Relaxed structures from a DFT study of the reaction GaCH3(g) → GaCH3* (adsorption of a growth species) on clean Si(001)-2×1, with its top layer of As

They can include metastable forms, forms that only their symmetry keeps from distorting, and reference structures, such as a clean host or a free molecule. Many lattices were held, and may come from another functional. Learned potentials proposed many of the starting structures, and made any amorphous part.

A slab (16 As, 1 C, 1 Ga, 35 H and 96 Si atoms), relaxed in r2SCAN+rVV10 with the first 64 atoms held:
149
Lattice="15.3748 0 0 0 15.3748 0 0 0 25" pbc="T T F"
H 1.922 0.789 6
H 5.766 0.789 6
H 9.609 0.789 6
H 13.453 0.789 6
H 1.922 3.055 6
H 5.766 3.055 6
H 9.609 3.055 6
H 13.453 3.055 6
H 1.922 4.633 6
H 5.766 4.633 6
H 9.609 4.633 6
H 13.453 4.633 6
H 1.922 6.899 6
H 5.766 6.899 6
H 9.609 6.899 6
H 13.453 6.899 6
H 1.922 8.476 6
H 5.766 8.476 6
H 9.609 8.476 6
H 13.453 8.476 6
H 1.922 10.742 6
H 5.766 10.742 6
H 9.609 10.742 6
H 13.453 10.742 6
H 1.922 12.32 6
H 5.766 12.32 6
H 9.609 12.32 6
H 13.453 12.32 6
H 1.922 14.586 6
H 5.766 14.586 6
H 9.609 14.586 6
H 13.453 14.586 6
Si 1.922 1.922 6.968
Si 5.766 1.922 6.968
Si 9.609 1.922 6.968
Si 13.453 1.922 6.968
Si 1.922 5.766 6.968
Si 5.766 5.766 6.968
Si 9.609 5.766 6.968
Si 13.453 5.766 6.968
Si 1.922 9.609 6.968
Si 5.766 9.609 6.968
Si 9.609 9.609 6.968
Si 13.453 9.609 6.968
Si 1.922 13.453 6.968
Si 5.766 13.453 6.968
Si 9.609 13.453 6.968
Si 13.453 13.453 6.968
Si 0 1.922 8.327
Si 3.844 1.922 8.327
Si 7.687 1.922 8.327
Si 11.531 1.922 8.327
Si 0 5.766 8.327
Si 3.844 5.766 8.327
Si 7.687 5.766 8.327
Si 11.531 5.766 8.327
Si 0 9.609 8.327
Si 3.844 9.609 8.327
Si 7.687 9.609 8.327
Si 11.531 9.609 8.327
Si 0 13.453 8.327
Si 3.844 13.453 8.327
Si 7.687 13.453 8.327
Si 11.531 13.453 8.327
Si 3.884 0 9.683
Si 7.644 0 9.683
Si 11.572 0 9.683
Si 15.331 0 9.683
Si 3.878 3.838 9.67
Si 7.661 3.849 9.693
Si 11.56 3.85 9.693
Si 15.343 3.838 9.671
Si 3.881 7.688 9.68
Si 7.643 7.687 9.685
Si 11.572 7.687 9.687
Si 15.334 7.688 9.68
Si 3.879 11.536 9.671
Si 7.661 11.526 9.692
Si 11.561 11.526 9.692
Si 15.343 11.536 9.672
Si 1.919 0 10.933
Si 9.608 -0.001 10.935
Si 1.924 3.843 10.932
Si 1.919 7.688 10.933
Si 9.606 7.685 10.942
Si 1.924 11.531 10.932
Si 9.611 3.89 10.989
Si 9.611 11.489 10.986
Si 13.451 -0.001 11.15
Si 5.754 3.827 11.116
Si 13.466 3.827 11.118
Si 5.757 7.688 11.142
Si 13.459 7.689 11.145
Si 5.755 11.547 11.118
Si 13.466 11.548 11.119
Si 5.764 15.373 11.148
Si 1.922 1.921 12.227
Si 9.61 1.929 12.23
Si 1.922 5.765 12.228
Si 1.922 9.61 12.229
Si 9.61 13.446 12.234
Si 1.922 13.453 12.228
Si 9.609 5.825 12.323
Si 9.61 9.551 12.311
Si 5.732 5.732 12.517
Si 13.488 5.732 12.519
Si 5.741 9.642 12.521
Si 13.48 9.643 12.523
Si 5.76 1.923 12.556
Si 13.457 1.924 12.559
Si 5.763 13.45 12.558
Si 13.456 13.451 12.56
Si 0.171 1.923 13.741
Si 3.674 1.922 13.74
Si 7.852 1.921 13.736
Si 11.365 1.922 13.74
Si 0.171 5.764 13.738
Si 3.675 5.765 13.736
Si 0.169 9.611 13.736
Si 3.678 9.611 13.733
Si 7.775 9.602 13.748
Si 11.445 9.602 13.748
Si 7.853 13.449 13.741
Si 11.365 13.449 13.743
Si 0.171 13.451 13.741
Si 3.675 13.452 13.74
Si 7.761 5.776 13.752
Si 11.458 5.775 13.753
As 0.645 0 15.166
As 3.203 0 15.167
As 8.33 0 15.168
As 10.885 0 15.171
As 0.644 3.845 15.168
As 3.201 3.844 15.165
As 8.319 3.849 15.16
As 10.89 3.851 15.164
As 0.64 7.688 15.161
As 3.214 7.689 15.16
As 7.444 7.701 15.195
As 11.78 7.7 15.194
As 0.646 11.53 15.167
As 3.202 11.529 15.164
As 8.324 11.519 15.164
As 10.89 11.519 15.163
Ga 9.613 7.3 16.208
H 9.469 5.316 17.778
C 9.606 6.389 17.941
H 10.55 6.545 18.464
H 8.775 6.75 18.55

A slab (16 As, 1 C, 1 Ga, 35 H and 96 Si atoms), relaxed in r2SCAN+rVV10 with the first 64 atoms held:
149
Lattice="15.3748 0 0 0 15.3748 0 0 0 25" pbc="T T F"
H 1.922 0.789 6
H 5.766 0.789 6
H 9.609 0.789 6
H 13.453 0.789 6
H 1.922 3.055 6
H 5.766 3.055 6
H 9.609 3.055 6
H 13.453 3.055 6
H 1.922 4.633 6
H 5.766 4.633 6
H 9.609 4.633 6
H 13.453 4.633 6
H 1.922 6.899 6
H 5.766 6.899 6
H 9.609 6.899 6
H 13.453 6.899 6
H 1.922 8.476 6
H 5.766 8.476 6
H 9.609 8.476 6
H 13.453 8.476 6
H 1.922 10.742 6
H 5.766 10.742 6
H 9.609 10.742 6
H 13.453 10.742 6
H 1.922 12.32 6
H 5.766 12.32 6
H 9.609 12.32 6
H 13.453 12.32 6
H 1.922 14.586 6
H 5.766 14.586 6
H 9.609 14.586 6
H 13.453 14.586 6
Si 1.922 1.922 6.968
Si 5.766 1.922 6.968
Si 9.609 1.922 6.968
Si 13.453 1.922 6.968
Si 1.922 5.766 6.968
Si 5.766 5.766 6.968
Si 9.609 5.766 6.968
Si 13.453 5.766 6.968
Si 1.922 9.609 6.968
Si 5.766 9.609 6.968
Si 9.609 9.609 6.968
Si 13.453 9.609 6.968
Si 1.922 13.453 6.968
Si 5.766 13.453 6.968
Si 9.609 13.453 6.968
Si 13.453 13.453 6.968
Si 0 1.922 8.327
Si 3.844 1.922 8.327
Si 7.687 1.922 8.327
Si 11.531 1.922 8.327
Si 0 5.766 8.327
Si 3.844 5.766 8.327
Si 7.687 5.766 8.327
Si 11.531 5.766 8.327
Si 0 9.609 8.327
Si 3.844 9.609 8.327
Si 7.687 9.609 8.327
Si 11.531 9.609 8.327
Si 0 13.453 8.327
Si 3.844 13.453 8.327
Si 7.687 13.453 8.327
Si 11.531 13.453 8.327
Si 3.856 0.005 9.695
Si 7.667 0.006 9.694
Si 3.884 3.845 9.688
Si 7.652 3.845 9.691
Si 11.568 3.844 9.674
Si 15.34 3.844 9.676
Si 3.857 7.681 9.695
Si 7.666 7.681 9.694
Si 11.539 7.691 9.673
Si 15.358 7.691 9.669
Si 3.891 11.531 9.683
Si 7.647 11.531 9.686
Si 11.576 11.532 9.681
Si 15.336 11.532 9.682
Si 11.537 15.371 9.673
Si 15.357 15.37 9.67
Si 1.918 3.84 10.947
Si 9.619 3.842 10.949
Si 1.926 11.532 10.933
Si 9.614 11.533 10.934
Si 1.903 0.05 10.998
Si 9.614 0.053 11.003
Si 1.904 7.637 10.999
Si 9.614 7.637 11.001
Si 13.449 15.307 11.05
Si 5.767 3.845 11.147
Si 13.453 3.842 11.11
Si 5.761 7.709 11.114
Si 13.45 7.755 11.05
Si 13.455 11.533 11.143
Si 5.762 15.351 11.11
Si 5.768 11.531 11.156
Si 1.914 9.604 12.231
Si 9.613 9.605 12.232
Si 1.915 13.459 12.233
Si 9.61 13.46 12.234
Si 1.885 1.989 12.339
Si 9.631 1.994 12.347
Si 1.877 5.693 12.336
Si 9.643 5.694 12.34
Si 13.448 1.826 12.398
Si 13.451 5.859 12.396
Si 5.76 1.874 12.503
Si 5.76 5.813 12.516
Si 13.453 9.613 12.544
Si 13.45 13.451 12.547
Si 5.764 9.605 12.565
Si 5.763 13.457 12.565
Si 11.524 1.925 13.737
Si 15.371 1.925 13.735
Si 11.53 5.762 13.739
Si 15.369 5.758 13.738
Si 0.157 9.607 13.736
Si 3.666 9.604 13.744
Si 7.862 9.609 13.744
Si 11.372 9.606 13.735
Si 0.157 13.458 13.738
Si 3.666 13.459 13.747
Si 7.858 13.459 13.747
Si 11.369 13.46 13.739
Si 3.737 1.92 13.752
Si 7.776 1.926 13.759
Si 3.719 5.76 13.764
Si 7.797 5.76 13.768
As 12.135 3.843 15.14
As 14.754 3.841 15.139
As 0.604 0.017 15.158
As 3.172 0.009 15.168
As 8.352 0.011 15.166
As 10.92 0.018 15.161
As 3.517 3.818 15.217
As 7.967 3.826 15.232
As 0.597 7.672 15.156
As 3.161 7.682 15.169
As 8.37 7.686 15.164
As 10.934 7.674 15.158
As 0.629 11.531 15.169
As 3.184 11.53 15.169
As 8.341 11.532 15.173
As 10.894 11.531 15.164
Ga 5.736 4.392 16.009
H 6.43 6.538 17.228
C 5.728 5.729 17.446
H 4.73 6.139 17.606
H 6.065 5.232 18.362

A slab (16 As, 1 C, 1 Ga, 35 H and 96 Si atoms), relaxed in r2SCAN+rVV10 with the first 64 atoms held:
149
Lattice="15.3748 0 0 0 15.3748 0 0 0 25" pbc="T T F"
H 1.922 0.789 6
H 5.766 0.789 6
H 9.609 0.789 6
H 13.453 0.789 6
H 1.922 3.055 6
H 5.766 3.055 6
H 9.609 3.055 6
H 13.453 3.055 6
H 1.922 4.633 6
H 5.766 4.633 6
H 9.609 4.633 6
H 13.453 4.633 6
H 1.922 6.899 6
H 5.766 6.899 6
H 9.609 6.899 6
H 13.453 6.899 6
H 1.922 8.476 6
H 5.766 8.476 6
H 9.609 8.476 6
H 13.453 8.476 6
H 1.922 10.742 6
H 5.766 10.742 6
H 9.609 10.742 6
H 13.453 10.742 6
H 1.922 12.32 6
H 5.766 12.32 6
H 9.609 12.32 6
H 13.453 12.32 6
H 1.922 14.586 6
H 5.766 14.586 6
H 9.609 14.586 6
H 13.453 14.586 6
Si 1.922 1.922 6.968
Si 5.766 1.922 6.968
Si 9.609 1.922 6.968
Si 13.453 1.922 6.968
Si 1.922 5.766 6.968
Si 5.766 5.766 6.968
Si 9.609 5.766 6.968
Si 13.453 5.766 6.968
Si 1.922 9.609 6.968
Si 5.766 9.609 6.968
Si 9.609 9.609 6.968
Si 13.453 9.609 6.968
Si 1.922 13.453 6.968
Si 5.766 13.453 6.968
Si 9.609 13.453 6.968
Si 13.453 13.453 6.968
Si 0 1.922 8.327
Si 3.844 1.922 8.327
Si 7.687 1.922 8.327
Si 11.531 1.922 8.327
Si 0 5.766 8.327
Si 3.844 5.766 8.327
Si 7.687 5.766 8.327
Si 11.531 5.766 8.327
Si 0 9.609 8.327
Si 3.844 9.609 8.327
Si 7.687 9.609 8.327
Si 11.531 9.609 8.327
Si 0 13.453 8.327
Si 3.844 13.453 8.327
Si 7.687 13.453 8.327
Si 11.531 13.453 8.327
Si 11.547 0.005 9.671
Si 15.365 0.004 9.673
Si 3.886 3.844 9.685
Si 7.642 3.844 9.685
Si 11.572 3.844 9.683
Si 15.331 3.844 9.683
Si 3.863 7.693 9.694
Si 7.673 7.693 9.694
Si 11.546 7.683 9.671
Si 15.365 7.683 9.673
Si 3.878 11.531 9.688
Si 7.651 11.531 9.687
Si 11.568 11.531 9.675
Si 15.336 11.531 9.674
Si 3.863 15.369 9.694
Si 7.673 15.369 9.694
Si 1.919 3.844 10.935
Si 9.608 3.844 10.935
Si 1.912 11.531 10.946
Si 9.616 11.531 10.946
Si 1.914 7.739 11.001
Si 9.624 7.739 10.999
Si 1.914 15.323 11.001
Si 9.625 15.324 10.999
Si 5.768 0.024 11.11
Si 13.455 0.068 11.051
Si 13.452 3.844 11.148
Si 13.455 7.62 11.052
Si 5.768 7.664 11.111
Si 5.765 11.531 11.139
Si 13.453 11.532 11.113
Si 5.765 3.844 11.156
Si 1.92 1.915 12.233
Si 9.615 1.915 12.233
Si 1.92 5.773 12.234
Si 9.615 5.773 12.233
Si 1.892 9.682 12.341
Si 9.647 9.682 12.339
Si 1.892 13.38 12.34
Si 9.647 13.381 12.338
Si 13.456 9.513 12.4
Si 13.455 13.55 12.4
Si 13.454 1.923 12.55
Si 13.454 5.764 12.55
Si 5.77 9.565 12.501
Si 5.769 13.498 12.501
Si 5.767 1.917 12.565
Si 5.767 5.77 12.565
Si 0.163 1.915 13.739
Si 3.672 1.916 13.746
Si 7.862 1.916 13.745
Si 11.371 1.916 13.741
Si 0.163 5.773 13.74
Si 3.672 5.772 13.746
Si 7.863 5.773 13.746
Si 11.371 5.772 13.74
Si 0.005 9.614 13.738
Si 11.533 9.616 13.739
Si 0.005 13.449 13.738
Si 11.532 13.446 13.739
Si 3.748 9.618 13.754
Si 7.794 9.618 13.752
Si 3.747 13.445 13.752
Si 7.793 13.446 13.75
As 12.149 11.531 15.141
As 14.771 11.532 15.139
As 0.637 3.844 15.167
As 3.192 3.844 15.172
As 8.344 3.844 15.17
As 10.899 3.845 15.17
As 0.61 7.707 15.162
As 3.181 7.702 15.164
As 8.354 7.702 15.165
As 10.924 7.707 15.16
As 3.549 11.532 15.217
As 8.005 11.533 15.21
As 0.609 15.356 15.161
As 3.18 15.361 15.162
As 8.354 15.361 15.164
As 10.924 15.355 15.161
Ga 5.78 11.529 16.243
C 5.803 11.465 18.199
H 5.935 10.418 18.496
H 4.867 11.831 18.623
H 6.647 12.036 18.593
